Relaxed crystal structures

TmIn (Pm-3m), relaxed in r2SCAN:
{"group": "Pm-3m", "cell": {"a": 3.693}, "sites": [["Tm", "1a", 0, 0, 0], ["In", "1b", 0.5, 0.5, 0.5]]}

Tm2In (P63/mmc), relaxed in r2SCAN:
{"group": "P6_3/mmc", "cell": {"a": 5.283, "c": 6.621}, "sites": [["Tm", "2a", 0, 0, 0], ["Tm", "2d", "1/3", "2/3", 0.75], ["In", "2c", "1/3", "2/3", 0.25]]}

Tm3In (Pm-3m), relaxed in r2SCAN:
{"group": "Pm-3m", "cell": {"a": 4.76}, "sites": [["In", "1a", 0, 0, 0], ["Tm", "3c", 0, 0.5, 0.5]]}

Tm2In (I4/mcm), relaxed in r2SCAN:
{"group": "I4/mcm", "cell": {"a": 7.342, "c": 6.361}, "sites": [["In", "4a", 0, 0, 0.25], ["Tm", "8h", 0.1685, 0.6685, 0]]}

Tm2In (I4/mmm), relaxed in r2SCAN:
{"group": "I4/mmm", "cell": {"a": 3.459, "c": 13.598}, "sites": [["Tm", "4e", 0, 0, 0.3435], ["In", "2a", 0, 0, 0]]}

Tm2In (Cmmm), relaxed in r2SCAN:
{"group": "Cmmm", "cell": {"a": 16.099, "b": 5.16, "c": 3.89}, "sites": [["In", "4g", 0.3481, 0, 0], ["Tm", "4h", 0.1774, 0, 0.5], ["Tm", "2c", 0.5, 0, 0.5], ["Tm", "2a", 0, 0, 0]]}
